Relaxed structures from a DFT study of gaseous ZnMe(NC4H8); name: methyl(pyrrolidino)zinc

They can include metastable forms and fragments. An ion may have rearranged or come apart. Learned potentials proposed many of the starting structures.

The neutral form of ZnMe(NC4H8) (5 C, 11 H, 1 N and 1 Zn atoms, singlet), relaxed in ωB97X-D3(BJ):
18
pbc="F F F"
Zn -0.117 -1.647 -0.916
C 0.111 -3.329 -1.836
H -0.844 -3.695 -2.247
H 0.824 -3.232 -2.671
H 0.501 -4.102 -1.154
C 0.389 1.413 1.679
C 0.433 2.163 0.325
C -0.374 1.26 -0.634
N -0.287 -0.066 -0.047
C -0.44 0.145 1.382
H 1.405 1.138 2.001
H -0.058 2.017 2.484
H 0.007 3.177 0.388
H 1.47 2.264 -0.028
H -1.426 1.615 -0.675
H 0.015 1.28 -1.665
H -1.503 0.329 1.651
H -0.105 -0.729 1.964

The cation of ZnMe(NC4H8) (5 C, 11 H, 1 N and 1 Zn atoms, charge +1, doublet), relaxed in ωB97X-D3(BJ):
18
pbc="F F F"
Zn -0.156 -1.473 -1.332
C -0.304 -2.885 -2.612
H 0.437 -2.746 -3.414
H -0.124 -3.855 -2.124
H -1.312 -2.888 -3.053
C 0.452 1.133 1.988
C -0.105 2.123 0.96
C 0.09 1.375 -0.36
N -0.006 -0.039 -0.035
C 0.03 -0.219 1.408
H 1.55 1.194 2.038
H 0.059 1.289 3.001
H -1.177 2.308 1.133
H 0.409 3.094 0.966
H -0.614 1.628 -1.171
H 1.109 1.53 -0.773
H -1.003 -0.49 1.712
H 0.666 -1.081 1.669

The anion of ZnMe(NC4H8) (5 C, 11 H, 1 N and 1 Zn atoms, charge -1, doublet), relaxed in ωB97X-D3(BJ):
18
pbc="F F F"
Zn 0.307 -2.113 0.034
C 0.343 -2.79 -1.881
H -0.681 -2.814 -2.303
H 0.948 -2.111 -2.514
H 0.772 -3.803 -1.969
C 0.494 1.563 1.42
C 0.227 1.776 -0.09
C -0.728 0.607 -0.455
N -0.473 -0.421 0.525
C -0.346 0.303 1.762
H 1.562 1.362 1.603
H 0.212 2.44 2.03
H -0.212 2.766 -0.309
H 1.162 1.695 -0.668
H -1.781 0.982 -0.396
H -0.578 0.236 -1.484
H -1.342 0.639 2.148
H 0.114 -0.318 2.549
